Relaxed structures: amorphous SiO2/HfO2 with an oxide layer of 50% Pr and 50% Sr

Each slab has the added oxide between SiO2 below and HfO2 above. Learned potentials melted, quenched and relaxed it. DFT then relaxed only its middle, for up to 12 steps.

A slab (Hf24O106Pr4Si24Sr4), relaxed in r2SCAN:
162
Lattice="10.5 0 0 0 10.5 0 0 0 29" pbc="T T F"
O 8.038 7.598 5.146
O 1.297 8.131 5.231
O 9.515 9.741 5.168
O 1.614 5.299 5.348
O 1.598 0.231 5.396
O 8.597 4.931 5.531
O 2.584 2.646 5.645
O 6.602 9.758 5.625
Si 0.568 9.525 5.729
Si 8.099 9.102 5.775
O 4.185 0.449 6.106
O 0.085 3.268 6.143
Si 8.619 6.443 6.109
Si 1.216 6.733 6.072
Si 2.69 1.112 6.228
Si 1.607 3.85 6.153
O 10.165 6.702 6.511
Si 9.147 3.828 6.607
O 7.977 2.748 6.773
Si 5.559 10.349 6.764
O 2.138 6.81 7.407
O 8.351 9.051 7.387
O 0.426 9.484 7.355
O 6.371 1.012 7.511
O 7.773 6.522 7.482
O 2.039 4.202 7.671
O 2.243 1.185 7.798
O 9.152 0.88 7.973
Si 7.746 1.691 7.968
O 5.19 9.317 7.996
O 9.245 4.48 8.115
Si 9.56 9.828 8.143
Si 2.451 5.575 8.419
O 6.657 4.666 8.742
Si 8.066 5.465 8.663
O 4.051 5.562 8.665
Si 2.431 1.142 9.413
O 7.576 2.164 9.523
Si 5.035 9.824 9.548
Si 5.309 5.008 9.639
O 9.626 9.222 9.62
O 3.891 0.472 9.659
O 1.599 5.636 9.805
O 1.075 0.398 9.945
O 8.629 5.88 10.082
O 4.792 3.544 10.158
O 6.473 10.341 10.203
O 2.441 2.512 10.286
O 4.466 8.637 10.476
Sr 9.901 3.814 10.591
Si 10.289 10.238 10.691
Si 7.453 1.077 10.771
O 5.674 5.939 10.869
O 9.075 0.772 10.985
Si 3.649 3.179 11.253
Si 1.971 5.755 11.398
O 2.622 7.176 11.734
O 2.955 4.564 11.824
Si 3.69 8.359 11.876
Sr 7.512 6.864 11.983
O 0.244 9.369 11.954
O 0.544 5.545 12.112
O 6.935 1.557 12.167
O 2.834 9.718 12.3
O 4.239 2.388 12.478
O 1.064 1.219 12.843
O 8.901 4.319 12.755
Si 1.35 10.157 12.869
O 4.798 8.237 13.022
Sr 5.097 0.329 13.244
Si 10.139 5.101 13.473
Sr 6.7 3.49 13.588
O 9.614 6.418 14.212
O 6.55 6.694 14.24
O 0.668 4.179 14.347
O 1.109 9.712 14.411
Hf 4.889 7.463 14.995
Pr 0.696 1.826 15.057
O 2.843 7.171 15.135
O 8.118 9.362 15.089
O 8.589 2.347 15.281
O 6.005 1.122 15.437
O 2.958 2.416 15.418
O 3.997 9.635 15.363
Pr 2.548 4.803 15.715
O 7.237 4.531 15.788
Pr 8.13 7.079 15.829
Hf 2.164 8.97 15.869
O 4.735 5.497 16.022
Hf 7.911 0.413 16.117
Hf 4.213 1.1 16.414
Si 8.367 3.536 16.371
O 5.866 8.111 16.586
O 9.865 0.674 16.756
O 9.716 4.3 16.835
O 2.129 0.303 16.934
O 1.022 8.223 17.313
O 4.718 2.786 17.481
Hf 5.731 4.562 17.464
O 7.545 2.979 17.709
O 1.935 5.694 17.819
O 7.482 9.952 17.902
O 1.261 2.764 17.958
O 7.089 6.069 17.956
O 4.646 0.042 18.115
Hf 0.677 0.767 18.36
Hf 5.627 8.881 18.366
Hf 0.439 4.517 18.49
O 9.812 6.769 18.703
Si 0.421 7.977 18.776
O 4.378 4.855 19.005
O 4.257 7.69 19.081
O 10.191 9.398 19.14
O 9.424 1.342 19.403
Pr 3.323 2.639 19.469
Hf 8.067 6.121 19.631
Hf 3.052 6.229 19.551
Hf 8.029 2.781 19.692
O 9.34 4.397 19.685
Hf 8.341 10.079 19.698
O 1.49 7.671 19.949
O 7.188 8.165 19.928
O 1.699 1.035 20.043
O 6.958 1.057 20.142
O 1.749 4.517 20.113
O 6.869 4.475 20.12
O 2.903 2.77 21.76
O 8.155 2.769 21.764
O 2.905 6.27 21.757
O 8.157 6.268 21.763
O 2.905 9.77 21.758
O 8.156 9.769 21.762
O 0.375 2.77 21.955
O 5.625 2.768 21.954
O 0.376 6.27 21.954
O 5.629 6.268 21.954
O 0.377 9.769 21.951
O 5.627 9.77 21.955
Hf 1.491 1.021 22.242
Hf 6.743 1.02 22.247
Hf 1.491 4.521 22.241
Hf 6.742 4.518 22.245
Hf 1.492 8.02 22.239
Hf 6.743 8.019 22.244
Hf 4.154 2.767 23.345
Hf 9.405 2.769 23.348
Hf 4.156 6.268 23.341
Hf 9.406 6.269 23.347
Hf 4.155 9.768 23.344
Hf 9.408 9.768 23.346
O 2.86 1.021 23.716
O 8.112 1.021 23.722
O 2.859 4.524 23.715
O 8.11 4.521 23.721
O 2.861 8.023 23.714
O 8.111 8.022 23.72
O 0.053 1.018 23.768
O 5.302 1.018 23.771
O 0.053 4.52 23.769
O 5.3 4.517 23.767
O 0.054 8.02 23.767
O 5.302 8.018 23.767

A slab (Hf24O106Pr4Si24Sr4), relaxed in r2SCAN:
162
Lattice="10.5 0 0 0 10.5 0 0 0 29" pbc="T T F"
O 3.55 8.438 5.05
O 6.117 7.909 5.112
O 0.806 8.001 5.244
O 8.722 7.001 5.283
O 2.307 5.9 5.491
O 5.354 0.035 5.709
Si 2.321 7.546 5.672
Si 4.986 8.916 5.737
O 6.654 5.325 5.752
Si 7.18 6.887 5.842
O 6.625 2.439 6.114
Si 10.06 7.42 6.149
Si 6.469 0.862 6.634
O 7.717 10.283 6.578
O 0.992 3.598 6.685
Si 6.401 3.985 6.695
Si 1.484 5.181 6.74
O 0.138 6.085 6.909
O 9.618 8.591 7.2
O 4.889 4.062 7.264
O 7.299 7.582 7.328
O 2.421 7.739 7.287
O 4.834 8.659 7.343
Si 8.091 9.01 7.565
O 7.447 4.266 7.894
Si 1.266 2.675 8.02
O 2.571 5.163 7.965
O 0.709 1.144 8.132
Si 3.432 8.661 8.137
O 2.777 10.134 8.13
O 2.889 2.609 8.211
O 6.251 1.048 8.259
Si 3.678 4.028 8.331
Si 1.464 0.009 9.072
O 8.159 9.365 9.132
O 0.588 3.417 9.302
Si 7.502 4.366 9.5
O 3.381 7.796 9.503
O 0.645 9.235 9.466
Si 6.233 1.511 9.794
O 4.152 4.505 9.803
Sr 0.914 6.998 9.792
O 9.007 4.806 9.859
O 7.016 2.902 10.024
O 6.521 5.456 10.125
O 2.213 0.68 10.371
O 4.743 1.562 10.392
Si 8.389 10.112 10.539
Si 10.294 4.078 10.559
O 7.021 0.471 10.729
O 9.64 0.639 10.759
Si 5.138 5.185 10.973
O 4.359 9.546 11.021
Si 3.642 0.549 11.111
Si 3.854 8.016 11.052
O 0.689 5.138 11.317
O 4.774 6.755 11.382
O 9.616 3.067 11.659
O 8.404 9.146 11.848
O 2.519 7.887 11.974
Si 9.839 1.524 12.135
O 5.254 4.269 12.242
O 3.558 0.966 12.623
O 0.635 1.526 13.033
O 8.582 1.012 13.114
Sr 5.551 2.109 13.117
Si 8.069 9.909 13.262
Si 2.356 7.843 13.629
O 6.551 10.056 13.671
Sr 0.497 4.614 13.81
O 0.911 8.626 13.832
O 9.498 6.655 13.962
O 2.375 6.352 14.187
O 3.392 8.85 14.356
Pr 2.055 0.532 14.532
O 8.956 9.244 14.459
Si 10.085 8.017 14.593
O 3.961 1.848 15.139
Pr 5.397 9.198 15.5
Sr 8.764 1.399 15.861
O 9.41 3.889 15.865
O 1.619 4.035 15.946
Pr 3.433 5.294 16.045
Pr 8.433 5.985 16.065
O 10.374 7.631 16.123
O 0.566 0.578 16.173
O 5.564 3.684 16.229
O 6.267 7.29 16.24
O 6.1 0.914 16.266
Si 4.995 2.15 16.317
Hf 0.294 3.79 17.48
O 9.721 2.053 17.849
O 2.151 6.076 17.839
O 4.732 9.25 17.847
O 4.477 2.07 17.862
O 9.977 5.744 17.85
O 4.74 5.71 18.021
O 1.969 9.238 18.02
O 1.729 2.332 18.147
O 7.294 5.662 18.142
O 7.201 9.292 18.112
O 9.931 9.285 18.073
Hf 0.654 0.464 18.239
O 7.083 2.257 18.25
Hf 0.637 7.576 18.216
Hf 5.966 7.482 18.375
Hf 5.953 0.444 18.51
Hf 5.982 4.027 18.464
O 9.763 3.924 19.541
Hf 3.301 9.248 19.548
Hf 8.628 2.232 19.625
Hf 3.115 2.305 19.596
Hf 8.728 5.666 19.643
Hf 3.233 5.758 19.58
Hf 8.625 9.247 19.611
O 4.491 3.904 19.735
O 9.756 7.445 19.746
O 4.46 7.528 19.746
O 4.458 0.48 19.813
O 9.742 0.526 19.841
O 1.955 0.487 19.998
O 1.921 7.489 20.006
O 7.221 7.486 20.013
O 7.223 0.462 20.085
O 7.243 4.043 20.095
O 2.038 4.09 20.071
O 3.115 2.261 21.722
O 8.364 2.259 21.721
O 3.116 5.75 21.721
O 8.364 5.756 21.72
O 3.118 9.251 21.716
O 8.37 9.253 21.72
O 0.585 2.254 21.911
O 5.835 2.256 21.915
O 0.586 5.753 21.912
O 5.837 5.754 21.917
O 0.59 9.254 21.919
O 5.841 9.252 21.909
Hf 1.702 0.505 22.201
Hf 6.953 0.506 22.197
Hf 1.705 4.005 22.203
Hf 6.954 4.005 22.203
Hf 1.705 7.503 22.199
Hf 6.957 7.503 22.202
Hf 4.367 2.254 23.307
Hf 9.616 2.254 23.305
Hf 4.367 5.752 23.308
Hf 9.618 5.753 23.306
Hf 4.37 9.251 23.3
Hf 9.617 9.253 23.308
O 0.261 0.505 23.73
O 3.071 0.506 23.672
O 5.512 0.501 23.722
O 8.318 0.508 23.673
O 0.265 4.002 23.729
O 3.072 4.011 23.681
O 5.516 4.001 23.732
O 8.322 4.011 23.678
O 0.267 7.501 23.728
O 3.074 7.504 23.671
O 5.517 7.505 23.729
O 8.324 7.506 23.678

A slab (Hf24O106Pr4Si24Sr4), relaxed in r2SCAN:
162
Lattice="10.5 0 0 0 10.5 0 0 0 29" pbc="T T F"
O 10.174 3.996 5.091
O 0.719 6.55 5.159
O 10.313 9.225 5.252
O 7.575 3.194 5.393
O 9.475 1.37 5.482
O 2.319 4.42 5.47
O 6.128 1.006 5.569
O 4.923 3.544 5.744
Si 0.816 5 5.723
Si 9.132 2.937 5.8
Si 0.765 8.012 5.863
O 2.261 8.677 5.923
O 4.152 6.164 6.012
Si 10.264 0.127 6.136
Si 6.217 2.586 6.07
O 5.412 8.695 6.146
Si 3.755 4.588 6.242
O 3.888 0.28 6.322
O 1.303 0.606 6.352
Si 5.433 10.312 6.463
Si 2.505 10.096 6.725
Si 4.936 7.294 6.888
O 0.504 5.069 7.322
O 6.242 6.45 7.336
O 9.269 3.171 7.404
O 0.287 7.834 7.407
O 9.679 10.195 7.599
O 6.409 2.52 7.696
O 3.454 4.271 7.806
O 8.171 8.088 7.757
O 6.099 10.469 7.946
Si 9.75 4.507 8.189
O 4.032 7.667 8.193
Si 9.619 8.668 8.157
O 8.523 5.543 8.315
Si 7.463 6.754 8.328
O 2.544 9.824 8.317
Si 6.594 1.3 8.757
O 8.226 1.38 9.169
Si 3.613 4.323 9.441
O 6.418 7.078 9.649
Si 4.736 7.23 9.626
O 10.201 4.608 9.709
O 9.704 8.221 9.718
Si 2.871 9.539 9.903
O 3.979 5.844 9.985
O 4.641 3.327 10.077
O 2.17 3.804 10.107
O 6.013 1.118 10.261
O 10.223 0.045 10.389
Si 9.234 1.296 10.441
O 4.107 8.498 10.447
O 1.603 8.72 10.572
Si 0.683 3.835 10.74
O 3.061 0.348 10.76
O 10.358 2.419 10.794
Si 0.025 9.049 10.883
Si 6.688 0.808 11.744
O 8.276 1.287 11.766
Pr 3.806 2.127 11.855
Sr 9.303 6.245 11.95
O 6.639 9.676 11.882
O 0.558 4.513 12.15
O 10.092 8.598 12.311
O 5.85 1.629 12.804
Sr 2.801 8.318 12.909
O 8.458 4.505 13.207
O 5.856 7.353 13.229
O 1.908 2.39 13.302
Si 6.185 8.969 13.282
Pr 9.943 2.828 13.633
O 1.01 7.059 13.726
O 4.727 9.598 13.673
O 3.666 6.302 14.337
O 8.938 6.992 14.338
O 7.273 9.325 14.369
Si 10.275 7.885 14.503
Si 5.245 6.613 14.613
O 3.759 1.491 14.895
Si 2.374 2.374 14.869
O 9.858 9.428 14.94
O 0.135 4.69 15.043
Hf 8.338 5.137 15.086
O 6.247 5.398 15.051
Hf 1.795 5.738 15.276
O 2.458 9.479 15.274
O 2.759 3.874 15.391
O 8.42 3.22 15.536
Hf 4.245 10.102 15.542
O 1.105 1.773 15.708
Sr 5.659 2.948 15.844
O 5.258 7.747 15.797
O 0.516 7.412 15.957
Hf 8.024 9.82 16.119
O 6.181 0.479 16.172
Pr 0.749 10.06 16.794
O 9.001 0.784 17.179
Sr 0.062 3.435 17.205
O 8.946 5.522 17.255
O 1.718 5.701 17.429
O 9.233 8.562 17.436
O 4.211 1.678 17.567
O 6.798 9.075 17.625
O 4.182 9.253 17.62
O 4.857 5.475 17.721
Hf 10.452 6.888 17.837
Hf 5.332 7.459 17.85
Hf 5.769 0.509 18.208
O 6.841 2.32 18.362
O 1.369 8.268 18.402
O 1.911 0.364 18.756
O 1.978 3.526 18.808
Hf 3.272 5.124 18.942
Hf 8.539 1.48 19.142
Pr 7.505 4.829 19.056
O 6.825 7.09 19.143
Hf 3.082 1.945 19.165
Hf 8.189 8.731 19.225
Hf 2.884 9.121 19.233
O 3.93 7.185 19.436
O 9.342 3.337 19.482
O 7.13 0.018 19.616
O 9.546 7.087 19.649
O 4.352 0.146 19.733
O 4.402 3.606 19.69
O 9.641 10.352 19.68
O 3.11 1.785 21.294
O 8.361 1.787 21.299
O 3.101 5.271 21.297
O 8.351 5.271 21.299
O 3.108 8.775 21.296
O 8.36 8.775 21.297
O 0.384 1.777 21.489
O 5.635 1.78 21.491
O 0.378 5.273 21.493
O 5.627 5.279 21.498
O 0.384 8.771 21.485
O 5.63 8.776 21.492
Hf 4.52 0.029 21.78
Hf 9.771 0.024 21.779
Hf 4.514 3.527 21.784
Hf 9.761 3.523 21.784
Hf 4.514 7.026 21.784
Hf 9.766 7.022 21.781
Hf 1.851 1.776 22.876
Hf 7.102 1.779 22.881
Hf 1.847 5.271 22.88
Hf 7.098 5.276 22.884
Hf 1.85 8.772 22.876
Hf 7.1 8.776 22.878
O 3.142 0.028 23.245
O 8.394 0.028 23.245
O 8.39 7.024 23.249
O 0.703 0.022 23.304
O 5.954 0.028 23.306
O 0.696 3.523 23.31
O 3.138 3.525 23.255
O 5.947 3.527 23.313
O 8.388 3.527 23.26
O 0.699 7.025 23.309
O 3.139 7.024 23.251
O 5.949 7.031 23.314

A slab (Hf24O106Pr4Si24Sr4), relaxed in r2SCAN:
162
Lattice="10.5 0 0 0 10.5 0 0 0 29" pbc="T T F"
O 3.506 0.895 5.046
O 6.03 0.002 5.173
O 0.724 1.404 5.196
O 8.492 1.073 5.274
O 3.828 8.836 5.485
Si 4.524 10.298 5.709
Si 2.151 1.126 5.929
O 1.508 7.546 6.046
Si 7.138 0.727 6.119
Si 9.848 1.529 6.053
O 7.426 4.479 6.102
O 4.62 3.964 6.158
O 1.972 4.996 6.255
O 9.909 5.659 6.336
O 9.697 3.078 6.46
Si 2.565 8.672 6.529
O 6.497 2.115 6.689
Si 0.924 6.165 6.72
O 1.912 10.171 6.65
O 2.488 2.455 6.824
Si 6.124 3.7 6.761
Si 3.104 3.962 6.825
Si 8.919 4.444 6.808
O 4.598 0.019 7.347
O 7.571 10.186 7.302
O 9.974 0.565 7.366
O 3.237 8.404 8.003
Si 8.942 10.105 8.184
O 6.092 4.233 8.304
O 3.309 4.565 8.29
O 0.801 6.593 8.289
O 8.658 4.427 8.426
O 9.435 8.549 8.419
Si 4.135 9.627 8.632
Si 0.077 7.744 9.231
Si 7.322 4.505 9.372
O 3.132 0.051 9.499
O 8.929 0.39 9.573
O 1.165 8.813 9.652
O 5.181 8.97 9.651
Si 3.642 4.094 9.854
O 6.44 0.947 10.045
O 4.352 2.6 10.109
O 6.94 5.878 10.221
O 7.635 3.446 10.543
O 4.476 5.342 10.512
Si 2.058 9.826 10.512
O 9.77 7.345 10.626
Si 7.802 0.325 10.693
O 2.295 4.029 10.747
Si 5.235 1.528 10.993
O 7.7 9.24 11.059
Si 4.647 9.019 11.199
O 1.24 0.39 11.291
Si 5.691 6.077 11.275
O 3.045 8.785 11.395
O 4.821 0.077 11.727
Si 8.793 8.191 11.67
O 5.355 7.642 11.791
O 8.242 1.276 11.932
Si 7.491 2.758 12.036
O 5.9 2.411 12.182
Si 2.157 4.385 12.348
O 1.646 5.883 12.566
O 8.054 7.093 12.551
O 5.87 5.355 12.748
O 9.683 9.133 12.706
Sr 9.784 5.298 12.827
O 1.114 3.383 13.051
O 3.566 4.099 13.143
O 8.144 3.601 13.177
Pr 0.883 1.081 13.381
Si 4.768 4.829 13.918
Sr 2.175 7.655 14.018
O 2.531 10.092 14.169
Si 9.374 9.032 14.339
Pr 6.606 7.297 14.373
O 4.346 6.237 14.629
O 9.882 7.562 14.725
O 7.83 9.283 14.789
O 5.456 3.897 15.028
O 10.315 10.136 14.99
O 10.342 2.2 15.228
O 10.097 4.883 15.167
O 5.506 1.109 15.275
O 5.144 8.99 15.393
Hf 3.706 0.025 15.625
Sr 8.044 3.476 15.571
O 3.089 1.972 15.772
Pr 1.459 3.741 15.971
O 7.775 6.19 16.01
O 1.442 6.821 16.287
Hf 6.605 10.274 16.316
Hf 9.748 6.332 16.368
O 8.081 1.059 16.452
Hf 10.029 0.848 16.657
Hf 4.873 2.697 16.658
Sr 4.571 7.104 17.033
O 3.012 9.301 17.227
O 0.889 2.152 17.521
O 4.971 0.845 17.64
O 6.49 3.58 17.637
O 3.533 4.022 17.601
O 0.236 9.641 17.629
O 6.677 8.701 17.657
O 10.159 4.567 17.892
Hf 1.552 7.993 17.919
O 10.247 7.121 18.357
O 9.327 1.114 18.774
O 2.789 6.622 18.758
O 5.547 6.156 19.04
Hf 0.11 2.583 19.247
Pr 3.444 0.04 19.334
Hf 6.738 4.535 19.351
Hf 3.367 4.879 19.431
O 8.035 6.207 19.472
Hf 6.778 7.954 19.452
Hf 9.894 5.58 19.583
Hf 10.253 10.023 19.577
O 1.24 1.077 19.871
O 1.508 4.056 19.949
O 1.512 8.903 19.899
O 4.993 3.726 20.042
O 8.752 3.758 19.977
O 5.091 8.889 20.02
O 8.548 8.92 20.025
O 3.288 5.019 21.658
O 6.792 5.017 21.654
O 10.303 5.018 21.657
O 3.297 10.267 21.665
O 6.8 10.268 21.667
O 10.301 10.269 21.661
O 6.797 7.742 21.85
O 3.299 2.491 21.858
O 6.804 2.493 21.855
O 10.302 2.491 21.86
O 3.295 7.742 21.859
O 10.296 7.743 21.853
Hf 1.55 3.609 22.146
Hf 5.05 3.608 22.139
Hf 8.553 3.606 22.142
Hf 1.546 8.86 22.146
Hf 5.047 8.859 22.149
Hf 8.548 8.86 22.145
Hf 3.301 1.022 23.249
Hf 6.802 1.025 23.249
Hf 10.302 1.02 23.249
Hf 3.293 6.27 23.243
Hf 6.795 6.272 23.238
Hf 10.296 6.273 23.243
O 1.546 4.979 23.62
O 5.043 4.979 23.608
O 8.546 4.981 23.609
O 1.548 10.228 23.621
O 5.05 10.229 23.622
O 8.555 10.229 23.619
O 1.552 2.171 23.676
O 5.053 2.171 23.669
O 8.551 2.172 23.676
O 1.542 7.422 23.673
O 5.048 7.419 23.671
O 8.543 7.421 23.67

A slab (Hf24O106Pr4Si24Sr4), relaxed in r2SCAN:
162
Lattice="10.5 0 0 0 10.5 0 0 0 29" pbc="T T F"
O 4.682 3.587 5.115
O 3.889 1.062 5.199
O 7.399 4.626 5.227
O 5.248 6.187 5.192
O 4.439 8.883 5.289
O 0.279 1.008 5.632
O 2.062 2.992 5.552
Si 5.783 4.693 5.61
Si 3.622 2.554 5.838
O 9.86 3.636 5.803
O 8.658 9.953 5.888
O 9.553 6.292 5.961
Si 5.192 7.603 5.987
Si 4.602 10.347 5.996
Si 0.587 2.57 6.124
Si 8.778 4.847 6.127
O 6.201 0.14 6.164
O 6.732 8.081 6.264
O 0.325 8.695 6.399
Si 10.162 10.208 6.429
Si 7.301 9.563 6.667
Si 10.303 7.266 7.052
O 5.727 4.439 7.203
O 4.367 7.405 7.357
O 3.867 2.398 7.458
O 4.069 10.345 7.542
O 0.714 2.523 7.739
O 8.222 4.952 7.674
O 1.017 6.368 7.668
O 10.142 0.188 7.983
O 9.318 7.638 8.297
O 7.586 9.566 8.269
Si 6.739 4.906 8.36
Si 4.22 1.172 8.484
Si 10.347 1.604 8.75
Si 4.479 6.776 8.831
O 3.3 5.695 8.945
O 5.999 6.183 8.911
O 9.016 2.425 9.144
Si 1.741 6.142 9.077
Si 8.472 8.646 9.334
O 6.879 3.814 9.537
O 1.718 7.633 9.703
O 4.086 1.192 9.992
O 1.061 5.06 10.031
O 4.667 7.833 10.041
O 0.574 1.124 10.12
Si 8.285 3.39 10.253
O 7.441 7.822 10.261
O 9.339 9.613 10.321
O 9.116 4.708 10.658
Si 6.005 7.598 11.05
Si 1.232 7.787 11.248
Si 10.471 10.483 11.181
Si 0.004 5.274 11.292
O 10.363 6.921 11.42
O 1.132 9.365 11.51
Si 3.945 1.88 11.612
O 8.012 2.611 11.601
O 3.246 3.29 11.562
O 5.519 1.956 11.888
O 5.795 6.308 11.962
O 5.851 8.95 11.973
O 2.384 7.257 12.215
O 3.133 0.813 12.462
O 10.196 0.674 12.57
Si 6.942 1.969 12.635
O 0.594 4.652 12.621
O 7.493 0.446 12.742
Pr 3.475 5.285 12.828
Si 6.744 9.597 13.212
Pr 3.453 9.113 13.281
Sr 1.238 2.443 13.388
O 7.83 8.617 13.843
O 6.854 2.764 14.007
O 5.486 10.046 14.132
O 4.182 6.946 14.378
Sr 6.694 6.573 14.481
O 2.877 3.964 14.575
Sr 9.53 10.299 14.768
O 1.839 9.409 14.903
O 9.758 2.677 15.577
O 7.922 4.799 15.603
O 7.551 0.671 15.745
O 3.78 0.5 15.919
O 1.357 1.309 15.936
Hf 7.729 2.868 15.862
Sr 10.358 5.226 16.061
Si 2.25 10.444 16.074
Hf 5.797 10.392 16.167
O 5.797 8.429 16.283
Pr 3.489 2.977 16.475
Pr 3.954 7.074 16.633
O 5.735 2.063 17.102
O 4.762 4.942 17.215
Hf 0.03 2.096 17.447
O 1.705 6.743 17.428
O 1.445 3.933 17.504
O 2.093 9.705 17.508
O 9.673 0.272 17.601
O 8.588 2.803 17.792
O 9.009 5.584 18.132
O 5.466 10.214 18.252
O 1.909 1.727 18.564
O 5.292 7.021 18.798
Hf 5.528 1.698 19.072
Hf 5.194 4.996 19.135
O 3.984 3.197 19.163
Hf 1.706 7.145 19.262
O 10.404 8.395 19.261
O 7.604 8.553 19.311
Hf 8.953 10.149 19.322
O 6.597 3.428 19.367
Hf 1.916 3.657 19.435
Hf 8.582 4.003 19.365
Hf 2.056 10.396 19.369
O 10.435 3.139 19.504
Hf 8.899 7.009 19.47
O 3.231 8.513 19.534
Hf 5.342 8.788 19.568
O 3.185 5.613 19.795
O 7.262 0.733 19.93
O 0.172 0.425 20.048
O 3.84 0.608 20.013
O 7.306 5.763 20.024
O 0.214 5.907 20.032
O 1.893 4.455 21.593
O 5.392 4.455 21.593
O 8.887 4.457 21.596
O 1.903 9.705 21.59
O 5.404 9.705 21.594
O 8.898 9.707 21.59
O 1.895 1.734 21.783
O 5.397 1.733 21.79
O 8.896 1.737 21.787
O 1.897 6.984 21.787
O 5.399 6.984 21.79
O 8.898 6.984 21.788
Hf 0.145 0.622 22.069
Hf 3.646 0.62 22.073
Hf 7.147 0.62 22.076
Hf 0.146 5.871 22.076
Hf 3.647 5.871 22.074
Hf 7.146 5.869 22.078
Hf 1.893 3.206 23.177
Hf 5.393 3.208 23.179
Hf 8.893 3.207 23.18
Hf 1.9 8.458 23.175
Hf 5.401 8.457 23.18
Hf 8.9 8.458 23.177
O 0.138 4.502 23.55
O 0.149 9.753 23.542
O 0.145 2.059 23.6
O 3.641 2.062 23.599
O 7.145 2.06 23.604
O 3.642 4.505 23.551
O 7.136 4.502 23.554
O 0.15 7.311 23.604
O 3.648 7.314 23.599
O 7.15 7.31 23.605
O 3.651 9.756 23.551
O 7.152 9.754 23.552

A slab (Hf24O106Pr4Si24Sr4), relaxed in r2SCAN:
162
Lattice="10.5 0 0 0 10.5 0 0 0 29" pbc="T T F"
O 6.951 3.549 5.104
O 6.337 0.711 5.174
O 8.089 6.135 5.43
O 4.456 2.57 5.475
O 9.718 8.455 5.487
Si 6.037 2.273 5.615
O 1.895 8.942 5.638
O 7.079 8.586 5.656
O 0.237 0.528 5.781
Si 8.378 7.651 6.022
O 2.039 2.406 6.111
Si 7.242 4.876 6.076
Si 0.393 9.435 6.08
O 4.548 9.423 6.146
Si 6.135 9.835 6.095
O 3.613 6.975 6.166
O 5.799 5.492 6.47
Si 3.227 8.515 6.493
O 9.952 2.892 6.602
Si 0.662 1.818 6.687
Si 3.451 2.865 6.73
O 3.433 4.455 7.012
Si 4.321 5.8 7.036
O 6.229 2.314 7.213
O 8.01 4.345 7.421
O 8.595 7.397 7.609
O 6.647 10.227 7.593
O 0.296 9.447 7.693
Si 8.977 3.139 7.885
O 3.767 2.085 8.148
O 2.76 8.645 8.067
Si 6.831 1.205 8.214
O 0.946 1.65 8.298
O 8.358 1.677 8.316
O 4.397 6.359 8.533
Si 1.286 8.733 8.755
O 0.512 7.299 8.931
Si 9.285 7.343 9.059
O 9.883 3.457 9.278
Si 0.704 2.473 9.638
O 2.012 3.461 9.603
O 6.206 1.383 9.682
Si 3.584 2.801 9.657
O 4.625 4.07 9.697
O 8.878 8.701 9.84
O 8.96 6.027 9.867
Si 4.395 5.681 10.014
O 1.502 9.533 10.113
O 0.494 1.397 10.805
Sr 7.349 4.443 10.816
Pr 0.655 5.499 10.775
O 3.021 5.898 10.841
O 5.664 6.142 10.863
O 3.627 2.117 11.085
O 8.026 0.297 11.189
Si 6.535 1.015 11.287
Si 8.697 9.352 11.316
Si 0.95 10.434 11.354
O 5.585 10.335 11.805
O 10.175 9.603 11.941
O 6.555 2.446 12.09
O 1.003 3.809 12.157
O 7.931 8.246 12.27
Sr 5.097 7.928 12.387
O 1.964 10.433 12.573
Pr 3.062 4.098 12.727
O 0.078 6.493 12.695
O 8.454 4.74 13.079
Sr 4.118 0.916 13.262
Si 9.692 5.65 13.772
O 3.832 6.069 13.825
O 8.455 1.728 13.887
Si 8.064 8.139 13.914
Hf 7.144 3.465 14.18
O 3.88 9.181 14.294
Pr 1.545 9.068 14.398
O 8.799 9.527 14.355
O 6.569 8.001 14.48
O 5.217 2.691 14.637
O 6.167 5.205 14.633
O 8.956 6.954 14.561
O 2.656 2.831 14.659
Si 8.065 0.46 14.806
O 0.032 4.797 14.818
O 6.477 0.143 14.987
Pr 0.205 2.578 15.226
Si 4.715 5.744 15.162
O 1.743 0.333 15.574
Si 3.954 2.985 15.668
Hf 5.296 9.079 15.689
O 8.19 3.53 15.828
O 4.076 4.551 16.089
O 8.859 0.778 16.184
O 4.58 7.072 16.168
O 3.868 1.955 16.925
O 3.948 9.367 17.231
O 1.131 2.111 17.34
O 1.764 6.004 17.35
Sr 8.146 7.453 17.408
O 1.461 8.983 17.44
O 6.536 9.341 17.419
Hf 2.468 0.502 17.502
O 6.543 2.166 17.646
O 6.889 5.452 17.622
Hf 2.919 7.516 17.697
Hf 7.93 3.735 17.828
Hf 7.851 0.498 17.927
O 9.845 4.288 18.291
O 9.161 9.622 18.409
O 8.925 1.99 18.732
O 9.885 7.163 18.904
O 4.408 4.054 19.047
Hf 0.69 5.652 18.976
O 4.392 7.326 18.995
O 4.116 0.498 19.127
Hf 5.188 2.253 19.125
Hf 0.325 2.408 19.103
Hf 0.311 8.946 19.14
Hf 5.388 9.216 19.14
Hf 5.638 5.628 19.171
O 1.317 0.463 19.355
O 6.701 0.339 19.63
O 1.838 7.455 19.57
O 6.781 7.524 19.601
O 1.553 3.909 19.663
O 6.911 3.906 19.658
O 0.415 2.183 21.239
O 5.664 2.183 21.246
O 0.415 5.684 21.24
O 5.664 5.683 21.246
O 0.416 9.182 21.241
O 5.665 9.182 21.245
O 2.942 2.178 21.441
O 8.19 2.178 21.441
O 2.942 5.678 21.439
O 8.191 5.679 21.441
O 2.944 9.178 21.438
O 8.193 9.177 21.442
Hf 1.831 0.428 21.725
Hf 7.08 0.427 21.73
Hf 1.83 3.928 21.724
Hf 7.079 3.928 21.73
Hf 1.83 7.428 21.724
Hf 7.079 7.428 21.73
Hf 4.415 2.177 22.83
Hf 9.668 2.177 22.825
Hf 4.414 5.677 22.83
Hf 9.667 5.678 22.826
Hf 4.415 9.176 22.829
Hf 9.668 9.176 22.828
O 0.462 0.432 23.198
O 5.711 0.43 23.202
O 0.462 3.929 23.196
O 5.711 3.93 23.204
O 0.463 7.431 23.198
O 5.711 7.431 23.204
O 3.27 0.427 23.252
O 8.522 0.427 23.253
O 3.27 3.929 23.252
O 8.522 3.928 23.252
O 3.269 7.428 23.251
O 8.522 7.427 23.254
